Relaxed structures from a DFT study of an adlayer of CO on Rh(111)

They can include metastable forms and reference structures, such as a clean host or a free molecule. Learned potentials proposed many of the starting structures, and made any amorphous part.

A slab (C13O13Rh64), relaxed in rev-vdW-DF2 with the first 32 atoms held:
90
Lattice="10.7803 0 0 -5.3901 9.336 0 0 0 25" pbc="T T F"
Rh 0 1.556 6
Rh 2.695 1.556 6
Rh 5.39 1.556 6
Rh 8.085 1.556 6
Rh -1.347 3.89 6
Rh 1.347 3.89 6
Rh 4.043 3.89 6
Rh 6.738 3.89 6
Rh -2.695 6.224 6
Rh 0 6.224 6
Rh 2.695 6.224 6
Rh 5.39 6.224 6
Rh -4.043 8.558 6
Rh -1.348 8.558 6
Rh 1.348 8.558 6
Rh 4.043 8.558 6
Rh 1.347 0.778 8.2
Rh 4.043 0.778 8.2
Rh 6.738 0.778 8.2
Rh 9.433 0.778 8.2
Rh 0 3.112 8.2
Rh 2.695 3.112 8.2
Rh 5.39 3.112 8.2
Rh 8.085 3.112 8.2
Rh -1.347 5.446 8.2
Rh 1.347 5.446 8.2
Rh 4.043 5.446 8.2
Rh 6.738 5.446 8.2
Rh -2.695 7.78 8.2
Rh 0 7.78 8.2
Rh 2.695 7.78 8.2
Rh 5.39 7.78 8.2
Rh 5.376 0.016 10.392
Rh 8.079 0.007 10.372
Rh 1.344 2.341 10.364
Rh 4.021 2.338 10.387
Rh 6.724 2.331 10.373
Rh 9.428 2.333 10.358
Rh -0.005 4.685 10.373
Rh 2.697 4.673 10.371
Rh 5.385 4.671 10.357
Rh 8.081 4.667 10.366
Rh -4.028 6.987 10.373
Rh -1.341 7.01 10.393
Rh 1.352 7.023 10.394
Rh 4.038 6.998 10.363
Rh -2.709 9.329 10.393
Rh 5.389 9.332 10.371
Rh -0.018 1.538 12.607
Rh 2.649 1.55 12.634
Rh -1.332 3.884 12.608
Rh 6.752 3.882 12.648
Rh 5.416 6.216 12.571
Rh 1.339 8.589 12.633
Rh 5.34 1.566 12.656
Rh 8.089 1.57 12.684
Rh 1.327 3.891 12.655
Rh 4.04 3.899 12.663
Rh -2.666 6.205 12.653
Rh 2.709 6.228 12.659
Rh 0.019 6.256 12.674
Rh -4.044 8.518 12.66
Rh -1.358 8.561 12.698
Rh 4.039 8.555 12.675
C 9.668 0.716 14.103
C -0.072 3.565 14.129
C 2.685 4.473 14.091
C 5.548 4.841 14.053
C 7.734 2.901 14.151
C 3.568 7.243 14.164
C 2.102 1.522 14.417
C 4.969 1.996 14.432
C 1.45 9.141 14.413
C -2.459 5.859 14.468
C 0.416 6.374 14.483
C -4.314 8.112 14.453
C -1.427 8.595 14.541
O 5.533 4.911 15.228
O 9.688 0.763 15.278
O 7.774 2.926 15.322
O -0.122 3.52 15.299
O 2.702 4.464 15.267
O 3.624 7.194 15.331
O 6.898 0.003 15.546
O 1.87 1.519 15.544
O 4.818 2.172 15.559
O -2.349 5.682 15.598
O 0.625 6.435 15.612
O -4.429 7.914 15.58
O -1.469 8.616 15.691

A slab (C14O14Rh64), relaxed in rev-vdW-DF2 with the first 32 atoms held:
92
Lattice="10.7803 0 0 -5.3901 9.336 0 0 0 25" pbc="T T F"
Rh 0 1.556 6
Rh 2.695 1.556 6
Rh 5.39 1.556 6
Rh 8.085 1.556 6
Rh -1.347 3.89 6
Rh 1.347 3.89 6
Rh 4.043 3.89 6
Rh 6.738 3.89 6
Rh -2.695 6.224 6
Rh 0 6.224 6
Rh 2.695 6.224 6
Rh 5.39 6.224 6
Rh -4.043 8.558 6
Rh -1.348 8.558 6
Rh 1.348 8.558 6
Rh 4.043 8.558 6
Rh 1.347 0.778 8.2
Rh 4.043 0.778 8.2
Rh 6.738 0.778 8.2
Rh 9.433 0.778 8.2
Rh 0 3.112 8.2
Rh 2.695 3.112 8.2
Rh 5.39 3.112 8.2
Rh 8.085 3.112 8.2
Rh -1.347 5.446 8.2
Rh 1.347 5.446 8.2
Rh 4.043 5.446 8.2
Rh 6.738 5.446 8.2
Rh -2.695 7.78 8.2
Rh 0 7.78 8.2
Rh 2.695 7.78 8.2
Rh 5.39 7.78 8.2
Rh 0.001 0.011 10.361
Rh 2.696 0.003 10.37
Rh 8.084 0.002 10.366
Rh -1.344 2.334 10.357
Rh 1.349 2.335 10.366
Rh 4.039 2.329 10.368
Rh 6.74 2.329 10.367
Rh -2.686 4.662 10.361
Rh 0.003 4.666 10.361
Rh 2.686 4.662 10.357
Rh 5.389 4.663 10.387
Rh -4.043 7.003 10.393
Rh -1.345 7.001 10.367
Rh 1.344 7 10.364
Rh 4.04 7.003 10.386
Rh -0.001 9.335 10.381
Rh 4.034 3.897 12.649
Rh 2.7 6.206 12.648
Rh 2.693 1.55 12.709
Rh 0.005 1.57 12.674
Rh 5.394 1.573 12.702
Rh 8.097 1.556 12.696
Rh -1.324 3.876 12.665
Rh 1.349 3.884 12.711
Rh 6.756 3.904 12.67
Rh -2.702 6.197 12.672
Rh -0.002 6.213 12.703
Rh 5.379 6.217 12.682
Rh -1.366 8.54 12.701
Rh 1.368 8.544 12.701
Rh -4.065 8.557 12.663
Rh 4.066 8.557 12.661
C 5.386 0.002 14.114
C 1.321 2.308 14.123
C 9.413 2.338 14.103
C 4.066 2.422 14.107
C 6.703 2.438 14.111
C -0.052 4.673 14.119
C 2.864 4.769 14.107
C -1.461 6.982 14.115
C 1.432 6.985 14.103
C -2.768 9.269 14.111
C 2.761 9.269 14.106
C 7.638 4.927 14.184
C 5.39 8.883 14.165
C 5.247 6.177 14.547
O 5.388 -0.001 15.283
O 1.32 2.297 15.293
O 9.417 2.337 15.274
O 4.064 2.421 15.277
O 6.718 2.414 15.281
O -0.057 4.67 15.289
O 2.83 4.747 15.277
O 7.729 4.872 15.345
O -1.433 6.983 15.285
O 1.431 6.977 15.274
O 5.389 8.984 15.328
O -2.756 9.274 15.282
O 2.756 9.28 15.276
O 5.185 6.157 15.689

A slab (C14O14Rh64), relaxed in rev-vdW-DF2 with the first 32 atoms held:
92
Lattice="10.7803 0 0 -5.3901 9.336 0 0 0 25" pbc="T T F"
Rh 0 1.556 6
Rh 2.695 1.556 6
Rh 5.39 1.556 6
Rh 8.085 1.556 6
Rh -1.347 3.89 6
Rh 1.347 3.89 6
Rh 4.043 3.89 6
Rh 6.738 3.89 6
Rh -2.695 6.224 6
Rh 0 6.224 6
Rh 2.695 6.224 6
Rh 5.39 6.224 6
Rh -4.043 8.558 6
Rh -1.348 8.558 6
Rh 1.348 8.558 6
Rh 4.043 8.558 6
Rh 1.347 0.778 8.2
Rh 4.043 0.778 8.2
Rh 6.738 0.778 8.2
Rh 9.433 0.778 8.2
Rh 0 3.112 8.2
Rh 2.695 3.112 8.2
Rh 5.39 3.112 8.2
Rh 8.085 3.112 8.2
Rh -1.347 5.446 8.2
Rh 1.347 5.446 8.2
Rh 4.043 5.446 8.2
Rh 6.738 5.446 8.2
Rh -2.695 7.78 8.2
Rh 0 7.78 8.2
Rh 2.695 7.78 8.2
Rh 5.39 7.78 8.2
Rh 0 0.005 10.358
Rh 2.691 0.006 10.361
Rh 1.343 2.336 10.398
Rh 4.04 2.327 10.385
Rh 6.736 2.325 10.355
Rh 9.431 2.327 10.383
Rh -0.009 4.657 10.391
Rh 2.698 4.658 10.39
Rh 5.387 4.666 10.381
Rh 8.083 4.666 10.38
Rh -1.346 6.997 10.365
Rh 1.349 7.005 10.362
Rh 4.037 6.998 10.367
Rh 6.733 6.999 10.378
Rh 0.005 9.332 10.36
Rh 2.691 9.333 10.359
Rh 5.392 1.529 12.638
Rh 8.092 1.535 12.636
Rh 6.742 3.882 12.637
Rh 0.009 6.198 12.622
Rh 2.691 6.194 12.627
Rh -4.04 8.524 12.62
Rh -1.374 8.557 12.609
Rh 4.074 8.559 12.612
Rh 0.015 1.546 12.684
Rh 2.687 1.546 12.689
Rh -1.339 3.845 12.711
Rh 4.041 3.842 12.697
Rh 1.351 3.862 12.695
Rh 1.353 8.537 12.688
Rh -2.671 6.195 12.767
Rh 5.368 6.195 12.765
C 6.728 2.351 14.039
C 5.229 0.007 14.07
C 8.236 0 14.07
C 1.348 6.96 14.062
C -2.706 8.045 14.101
C 5.411 8.064 14.103
C 6.742 5.328 14.156
C -1.16 5.991 14.2
C 3.866 6.004 14.205
C -0.01 1.431 14.535
C 2.693 1.423 14.539
C -1.599 3.513 14.522
C 4.28 3.516 14.513
C 1.347 4.044 14.538
O 6.734 2.299 15.215
O 1.349 6.968 15.236
O -0.159 9.332 15.245
O 2.851 9.335 15.245
O 6.736 5.306 15.331
O -2.726 8.046 15.273
O 5.424 8.06 15.275
O -1.128 6.003 15.366
O 3.832 6.012 15.37
O 4.415 3.413 15.646
O 2.705 1.35 15.683
O -0.024 1.361 15.679
O -1.737 3.414 15.655
O 1.347 4.144 15.682

A slab (C14O14Rh64), relaxed in rev-vdW-DF2 with the first 32 atoms held:
92
Lattice="10.7803 0 0 -5.3901 9.336 0 0 0 25" pbc="T T F"
Rh 0 1.556 6
Rh 2.695 1.556 6
Rh 5.39 1.556 6
Rh 8.085 1.556 6
Rh -1.347 3.89 6
Rh 1.347 3.89 6
Rh 4.043 3.89 6
Rh 6.738 3.89 6
Rh -2.695 6.224 6
Rh 0 6.224 6
Rh 2.695 6.224 6
Rh 5.39 6.224 6
Rh -4.043 8.558 6
Rh -1.348 8.558 6
Rh 1.348 8.558 6
Rh 4.043 8.558 6
Rh 1.347 0.778 8.2
Rh 4.043 0.778 8.2
Rh 6.738 0.778 8.2
Rh 9.433 0.778 8.2
Rh 0 3.112 8.2
Rh 2.695 3.112 8.2
Rh 5.39 3.112 8.2
Rh 8.085 3.112 8.2
Rh -1.347 5.446 8.2
Rh 1.347 5.446 8.2
Rh 4.043 5.446 8.2
Rh 6.738 5.446 8.2
Rh -2.695 7.78 8.2
Rh 0 7.78 8.2
Rh 2.695 7.78 8.2
Rh 5.39 7.78 8.2
Rh 0.001 0.011 10.361
Rh 2.696 0.003 10.37
Rh 8.084 0.002 10.366
Rh -1.344 2.334 10.357
Rh 1.349 2.335 10.366
Rh 4.039 2.329 10.368
Rh 6.74 2.329 10.367
Rh -2.686 4.662 10.362
Rh 0.003 4.667 10.361
Rh 2.686 4.662 10.357
Rh 5.389 4.663 10.387
Rh -4.043 7.003 10.394
Rh -1.345 7.001 10.367
Rh 1.344 7.001 10.364
Rh 4.04 7.003 10.386
Rh -0.001 9.335 10.381
Rh 4.034 3.897 12.649
Rh 2.7 6.206 12.648
Rh 2.693 1.55 12.709
Rh 0.005 1.57 12.674
Rh 5.395 1.574 12.702
Rh 8.097 1.556 12.696
Rh -1.323 3.876 12.665
Rh 1.349 3.884 12.711
Rh 6.756 3.905 12.67
Rh -2.702 6.197 12.673
Rh -0.002 6.213 12.703
Rh 5.379 6.218 12.682
Rh -1.366 8.54 12.701
Rh 1.368 8.544 12.701
Rh -4.065 8.557 12.663
Rh 4.066 8.557 12.661
C 5.386 0.002 14.114
C 1.32 2.308 14.122
C 9.413 2.339 14.103
C 4.066 2.421 14.107
C 6.703 2.439 14.111
C -0.054 4.674 14.119
C 2.861 4.766 14.106
C -1.461 6.982 14.115
C 1.432 6.985 14.103
C -2.768 9.27 14.111
C 2.761 9.269 14.105
C 7.635 4.929 14.184
C 5.391 8.882 14.165
C 5.243 6.176 14.547
O 5.389 -0.001 15.283
O 1.319 2.297 15.293
O 9.416 2.337 15.274
O 4.064 2.421 15.277
O 6.718 2.415 15.281
O -0.059 4.671 15.289
O 2.828 4.746 15.277
O 7.726 4.874 15.346
O -1.433 6.984 15.285
O 1.431 6.977 15.274
O 5.39 8.982 15.328
O -2.756 9.275 15.282
O 2.756 9.28 15.276
O 5.179 6.157 15.689

A slab (C14O14Rh64), relaxed in rev-vdW-DF2 with the first 32 atoms held:
92
Lattice="10.7803 0 0 -5.3901 9.336 0 0 0 25" pbc="T T F"
Rh 0 1.556 6
Rh 2.695 1.556 6
Rh 5.39 1.556 6
Rh 8.085 1.556 6
Rh -1.347 3.89 6
Rh 1.347 3.89 6
Rh 4.043 3.89 6
Rh 6.738 3.89 6
Rh -2.695 6.224 6
Rh 0 6.224 6
Rh 2.695 6.224 6
Rh 5.39 6.224 6
Rh -4.043 8.558 6
Rh -1.348 8.558 6
Rh 1.348 8.558 6
Rh 4.043 8.558 6
Rh 1.347 0.778 8.2
Rh 4.043 0.778 8.2
Rh 6.738 0.778 8.2
Rh 9.433 0.778 8.2
Rh 0 3.112 8.2
Rh 2.695 3.112 8.2
Rh 5.39 3.112 8.2
Rh 8.085 3.112 8.2
Rh -1.347 5.446 8.2
Rh 1.347 5.446 8.2
Rh 4.043 5.446 8.2
Rh 6.738 5.446 8.2
Rh -2.695 7.78 8.2
Rh 0 7.78 8.2
Rh 2.695 7.78 8.2
Rh 5.39 7.78 8.2
Rh 0.004 0.002 10.361
Rh 5.384 0.002 10.369
Rh 8.079 0.004 10.361
Rh -1.349 2.342 10.367
Rh 1.363 2.329 10.362
Rh 4.041 2.335 10.38
Rh 6.733 2.338 10.369
Rh -0.003 4.669 10.386
Rh 2.707 4.657 10.361
Rh 5.397 4.659 10.384
Rh 8.082 4.671 10.393
Rh -4.039 7 10.368
Rh -1.352 7.003 10.393
Rh 1.339 6.998 10.365
Rh 4.043 6.998 10.36
Rh -2.684 9.335 10.383
Rh 5.405 1.546 12.632
Rh -0.025 1.575 12.63
Rh 1.346 3.89 12.618
Rh 2.667 6.235 12.621
Rh 5.399 6.237 12.635
Rh -4.05 8.545 12.636
Rh 2.692 1.526 12.728
Rh 8.087 1.539 12.66
Rh -1.358 3.902 12.686
Rh 4.064 3.908 12.733
Rh 6.767 3.876 12.69
Rh -2.691 6.222 12.676
Rh -0.014 6.226 12.684
Rh -1.322 8.536 12.691
Rh 1.363 8.562 12.655
Rh 4.043 8.557 12.709
C 6.691 0.785 14.081
C 9.479 0.931 14.108
C 4.097 2.296 14.114
C 1.017 2.562 14.101
C 2.371 4.826 14.091
C 2.599 7.657 14.103
C 5.402 7.773 14.089
C 2.046 0.193 14.194
C 4.93 5.125 14.194
C 6.882 3.511 14.512
C -1.306 3.859 14.539
C 0.071 6.206 14.536
C -2.87 6.322 14.518
C -0.981 8.611 14.519
O 6.723 0.763 15.255
O 9.477 0.928 15.282
O 4.117 2.285 15.29
O 1.054 2.55 15.271
O 2.392 4.806 15.263
O 2.598 7.659 15.277
O 5.392 7.778 15.263
O 2.028 0.169 15.36
O 4.947 5.149 15.359
O 6.886 3.34 15.645
O -1.261 3.83 15.685
O 0.131 6.183 15.681
O -2.964 6.376 15.662
O -0.84 8.686 15.654

A slab (C16O16Rh64), relaxed in rev-vdW-DF2 with the first 32 atoms held:
96
Lattice="10.7803 0 0 -5.3901 9.336 0 0 0 25" pbc="T T F"
Rh 0 1.556 6
Rh 2.695 1.556 6
Rh 5.39 1.556 6
Rh 8.085 1.556 6
Rh -1.347 3.89 6
Rh 1.347 3.89 6
Rh 4.043 3.89 6
Rh 6.738 3.89 6
Rh -2.695 6.224 6
Rh 0 6.224 6
Rh 2.695 6.224 6
Rh 5.39 6.224 6
Rh -4.043 8.558 6
Rh -1.348 8.558 6
Rh 1.348 8.558 6
Rh 4.043 8.558 6
Rh 1.347 0.778 8.2
Rh 4.043 0.778 8.2
Rh 6.738 0.778 8.2
Rh 9.433 0.778 8.2
Rh 0 3.112 8.2
Rh 2.695 3.112 8.2
Rh 5.39 3.112 8.2
Rh 8.085 3.112 8.2
Rh -1.347 5.446 8.2
Rh 1.347 5.446 8.2
Rh 4.043 5.446 8.2
Rh 6.738 5.446 8.2
Rh -2.695 7.78 8.2
Rh 0 7.78 8.2
Rh 2.695 7.78 8.2
Rh 5.39 7.78 8.2
Rh 0.003 -0.001 10.37
Rh 2.698 -0.001 10.369
Rh 5.393 -0.001 10.37
Rh 8.088 -0.001 10.37
Rh -1.344 2.334 10.37
Rh 1.351 2.334 10.37
Rh 4.046 2.334 10.37
Rh 6.741 2.334 10.37
Rh -2.692 4.668 10.37
Rh 0.003 4.668 10.37
Rh 2.698 4.668 10.37
Rh 5.393 4.668 10.37
Rh -4.039 7.001 10.37
Rh -1.344 7.002 10.37
Rh 1.351 7.001 10.37
Rh 4.046 7.001 10.37
Rh 0.003 1.56 12.705
Rh 2.698 1.559 12.705
Rh 5.393 1.559 12.705
Rh 8.088 1.559 12.706
Rh -1.344 3.894 12.705
Rh 1.351 3.893 12.706
Rh 4.046 3.893 12.705
Rh 6.741 3.894 12.706
Rh -2.692 6.228 12.705
Rh 0.003 6.228 12.706
Rh 2.698 6.227 12.706
Rh 5.393 6.228 12.706
Rh -4.039 8.562 12.705
Rh -1.345 8.562 12.705
Rh 1.351 8.561 12.705
Rh 4.046 8.561 12.706
C 2.68 0.018 14.128
C 5.374 0.017 14.128
C 8.07 0.016 14.128
C 10.766 0.017 14.128
C 1.333 2.35 14.128
C 4.027 2.35 14.128
C 6.722 2.35 14.129
C 9.418 2.35 14.128
C -0.016 4.685 14.129
C 2.68 4.684 14.129
C 5.374 4.685 14.129
C 8.069 4.686 14.129
C -1.364 7.021 14.129
C 1.332 7.019 14.129
C 4.028 7.019 14.129
C 6.723 7.02 14.129
O 2.685 0.015 15.296
O 5.379 0.014 15.296
O 8.075 0.013 15.296
O 10.771 0.014 15.296
O 1.338 2.348 15.296
O 4.032 2.348 15.296
O 6.727 2.348 15.296
O 9.423 2.348 15.296
O -0.01 4.682 15.296
O 2.685 4.682 15.297
O 5.38 4.682 15.297
O 8.075 4.683 15.296
O -1.358 7.017 15.296
O 1.337 7.016 15.297
O 4.033 7.016 15.297
O 6.728 7.017 15.296

A slab (C16O16Rh64), relaxed in rev-vdW-DF2 with the first 32 atoms held:
96
Lattice="10.7803 0 0 -5.3901 9.336 0 0 0 25" pbc="T T F"
Rh 0 1.556 6
Rh 2.695 1.556 6
Rh 5.39 1.556 6
Rh 8.085 1.556 6
Rh -1.347 3.89 6
Rh 1.347 3.89 6
Rh 4.043 3.89 6
Rh 6.738 3.89 6
Rh -2.695 6.224 6
Rh 0 6.224 6
Rh 2.695 6.224 6
Rh 5.39 6.224 6
Rh -4.043 8.558 6
Rh -1.348 8.558 6
Rh 1.348 8.558 6
Rh 4.043 8.558 6
Rh 1.347 0.778 8.2
Rh 4.043 0.778 8.2
Rh 6.738 0.778 8.2
Rh 9.433 0.778 8.2
Rh 0 3.112 8.2
Rh 2.695 3.112 8.2
Rh 5.39 3.112 8.2
Rh 8.085 3.112 8.2
Rh -1.347 5.446 8.2
Rh 1.347 5.446 8.2
Rh 4.043 5.446 8.2
Rh 6.738 5.446 8.2
Rh -2.695 7.78 8.2
Rh 0 7.78 8.2
Rh 2.695 7.78 8.2
Rh 5.39 7.78 8.2
Rh 0 0 10.376
Rh 2.695 0 10.376
Rh 5.39 0 10.376
Rh 8.085 0 10.376
Rh -1.348 2.334 10.376
Rh 1.347 2.334 10.376
Rh 4.042 2.334 10.376
Rh 6.738 2.334 10.376
Rh -2.695 4.668 10.376
Rh 0 4.668 10.376
Rh 2.695 4.668 10.376
Rh 5.39 4.668 10.376
Rh -4.043 7.002 10.376
Rh -1.348 7.002 10.376
Rh 1.347 7.002 10.376
Rh 4.043 7.002 10.376
Rh 0.005 1.559 12.657
Rh 2.7 1.559 12.657
Rh 5.396 1.559 12.657
Rh 8.091 1.559 12.657
Rh -1.342 3.893 12.657
Rh 1.353 3.893 12.657
Rh 4.048 3.893 12.657
Rh 6.743 3.893 12.657
Rh -2.69 6.227 12.657
Rh 0.005 6.227 12.657
Rh 2.7 6.227 12.657
Rh 5.395 6.227 12.657
Rh -4.037 8.561 12.658
Rh -1.342 8.561 12.657
Rh 1.353 8.561 12.657
Rh 4.048 8.561 12.657
C 0.012 1.563 14.498
C 2.708 1.563 14.498
C 5.403 1.563 14.498
C 8.098 1.563 14.498
C -1.335 3.897 14.498
C 1.36 3.897 14.498
C 4.055 3.897 14.498
C 6.751 3.897 14.498
C -2.683 6.231 14.498
C 0.013 6.231 14.498
C 2.708 6.231 14.498
C 5.403 6.231 14.498
C -4.03 8.565 14.498
C -1.335 8.565 14.498
C 1.36 8.565 14.498
C 4.055 8.565 14.498
O 0.018 1.566 15.649
O 2.713 1.566 15.648
O 5.408 1.566 15.648
O 8.103 1.566 15.648
O -1.33 3.9 15.649
O 1.365 3.9 15.649
O 4.06 3.9 15.648
O 6.755 3.9 15.648
O -2.677 6.234 15.649
O 0.018 6.234 15.648
O 2.713 6.234 15.649
O 5.408 6.234 15.648
O -4.025 8.568 15.649
O -1.33 8.568 15.649
O 1.365 8.568 15.649
O 4.06 8.568 15.648

A slab (C16O16Rh64), relaxed in rev-vdW-DF2 with the first 32 atoms held:
96
Lattice="10.7803 0 0 -5.3901 9.336 0 0 0 25" pbc="T T F"
Rh 0 1.556 6
Rh 2.695 1.556 6
Rh 5.39 1.556 6
Rh 8.085 1.556 6
Rh -1.347 3.89 6
Rh 1.347 3.89 6
Rh 4.043 3.89 6
Rh 6.738 3.89 6
Rh -2.695 6.224 6
Rh 0 6.224 6
Rh 2.695 6.224 6
Rh 5.39 6.224 6
Rh -4.043 8.558 6
Rh -1.348 8.558 6
Rh 1.348 8.558 6
Rh 4.043 8.558 6
Rh 1.347 0.778 8.2
Rh 4.043 0.778 8.2
Rh 6.738 0.778 8.2
Rh 9.433 0.778 8.2
Rh 0 3.112 8.2
Rh 2.695 3.112 8.2
Rh 5.39 3.112 8.2
Rh 8.085 3.112 8.2
Rh -1.347 5.446 8.2
Rh 1.347 5.446 8.2
Rh 4.043 5.446 8.2
Rh 6.738 5.446 8.2
Rh -2.695 7.78 8.2
Rh 0 7.78 8.2
Rh 2.695 7.78 8.2
Rh 5.39 7.78 8.2
Rh 0 0.001 10.37
Rh 2.695 0.001 10.37
Rh 5.39 0.001 10.37
Rh 8.085 0.001 10.37
Rh -1.347 2.335 10.37
Rh 1.348 2.335 10.37
Rh 4.043 2.335 10.37
Rh 6.738 2.335 10.37
Rh -2.695 4.669 10.37
Rh 0 4.669 10.37
Rh 2.695 4.669 10.37
Rh 5.39 4.669 10.37
Rh -4.042 7.003 10.37
Rh -1.347 7.003 10.37
Rh 1.348 7.003 10.37
Rh 4.043 7.003 10.37
Rh 0.001 1.56 12.71
Rh 2.696 1.56 12.71
Rh 5.391 1.56 12.71
Rh 8.086 1.56 12.71
Rh -1.347 3.894 12.71
Rh 1.348 3.894 12.71
Rh 4.043 3.894 12.71
Rh 6.738 3.894 12.71
Rh -2.695 6.228 12.71
Rh 0 6.228 12.71
Rh 2.695 6.228 12.71
Rh 5.39 6.228 12.71
Rh -4.042 8.562 12.71
Rh -1.347 8.562 12.71
Rh 1.348 8.562 12.71
Rh 4.043 8.562 12.71
C 1.365 0.774 14.141
C 4.06 0.774 14.141
C 6.755 0.774 14.14
C 9.45 0.774 14.141
C 0.018 3.108 14.141
C 2.713 3.109 14.141
C 5.408 3.108 14.141
C 8.103 3.108 14.141
C -1.33 5.442 14.141
C 1.365 5.442 14.141
C 4.06 5.442 14.141
C 6.756 5.442 14.141
C -2.678 7.776 14.141
C 0.017 7.777 14.141
C 2.712 7.776 14.141
C 5.408 7.776 14.141
O 1.359 0.778 15.308
O 4.054 0.778 15.308
O 6.749 0.777 15.308
O 9.444 0.777 15.308
O 0.012 3.111 15.308
O 2.707 3.112 15.308
O 5.402 3.111 15.308
O 8.097 3.111 15.308
O -1.336 5.445 15.308
O 1.359 5.446 15.308
O 4.054 5.445 15.308
O 6.75 5.445 15.308
O -2.684 7.779 15.308
O 0.011 7.78 15.308
O 2.707 7.779 15.308
O 5.402 7.779 15.308

A slab (C16O16Rh64), relaxed in rev-vdW-DF2 with the first 32 atoms held:
96
Lattice="10.7803 0 0 -5.3901 9.336 0 0 0 25" pbc="T T F"
Rh 0 1.556 6
Rh 2.695 1.556 6
Rh 5.39 1.556 6
Rh 8.085 1.556 6
Rh -1.347 3.89 6
Rh 1.347 3.89 6
Rh 4.043 3.89 6
Rh 6.738 3.89 6
Rh -2.695 6.224 6
Rh 0 6.224 6
Rh 2.695 6.224 6
Rh 5.39 6.224 6
Rh -4.043 8.558 6
Rh -1.348 8.558 6
Rh 1.348 8.558 6
Rh 4.043 8.558 6
Rh 1.347 0.778 8.2
Rh 4.043 0.778 8.2
Rh 6.738 0.778 8.2
Rh 9.433 0.778 8.2
Rh 0 3.112 8.2
Rh 2.695 3.112 8.2
Rh 5.39 3.112 8.2
Rh 8.085 3.112 8.2
Rh -1.347 5.446 8.2
Rh 1.347 5.446 8.2
Rh 4.043 5.446 8.2
Rh 6.738 5.446 8.2
Rh -2.695 7.78 8.2
Rh 0 7.78 8.2
Rh 2.695 7.78 8.2
Rh 5.39 7.78 8.2
Rh 0 0 10.37
Rh 2.695 0 10.371
Rh 5.39 0 10.37
Rh 8.085 0 10.37
Rh -1.348 2.334 10.37
Rh 1.348 2.334 10.37
Rh 4.043 2.334 10.371
Rh 6.738 2.334 10.37
Rh -2.695 4.668 10.37
Rh 0 4.668 10.37
Rh 2.695 4.668 10.37
Rh 5.39 4.668 10.371
Rh -4.042 7.002 10.371
Rh -1.347 7.002 10.37
Rh 1.347 7.002 10.37
Rh 4.043 7.002 10.37
Rh 0 1.556 12.708
Rh 2.695 1.556 12.711
Rh 5.39 1.556 12.71
Rh 8.085 1.556 12.712
Rh -1.348 3.89 12.712
Rh 1.347 3.89 12.707
Rh 4.042 3.89 12.712
Rh 6.738 3.89 12.71
Rh -2.695 6.224 12.71
Rh 0 6.224 12.712
Rh 2.695 6.224 12.707
Rh 5.39 6.224 12.712
Rh -4.043 8.558 12.711
Rh -1.348 8.558 12.71
Rh 1.347 8.558 12.711
Rh 4.042 8.558 12.707
C 1.365 0.768 14.142
C 4.059 0.768 14.141
C 6.755 0.768 14.143
C 9.45 0.768 14.138
C 0.017 3.102 14.138
C 2.712 3.102 14.142
C 5.408 3.102 14.141
C 8.102 3.102 14.143
C -1.33 5.436 14.143
C 1.365 5.436 14.138
C 4.06 5.436 14.142
C 6.755 5.436 14.141
C -2.678 7.77 14.141
C 0.017 7.77 14.143
C 2.712 7.77 14.138
C 5.408 7.77 14.142
O 1.359 0.772 15.31
O 4.053 0.772 15.309
O 6.749 0.771 15.31
O 9.444 0.772 15.306
O 0.011 3.106 15.306
O 2.706 3.106 15.31
O 5.401 3.106 15.309
O 8.097 3.105 15.31
O -1.336 5.44 15.311
O 1.359 5.44 15.306
O 4.054 5.439 15.31
O 6.749 5.44 15.309
O -2.684 7.774 15.309
O 0.011 7.774 15.311
O 2.706 7.773 15.306
O 5.401 7.774 15.31
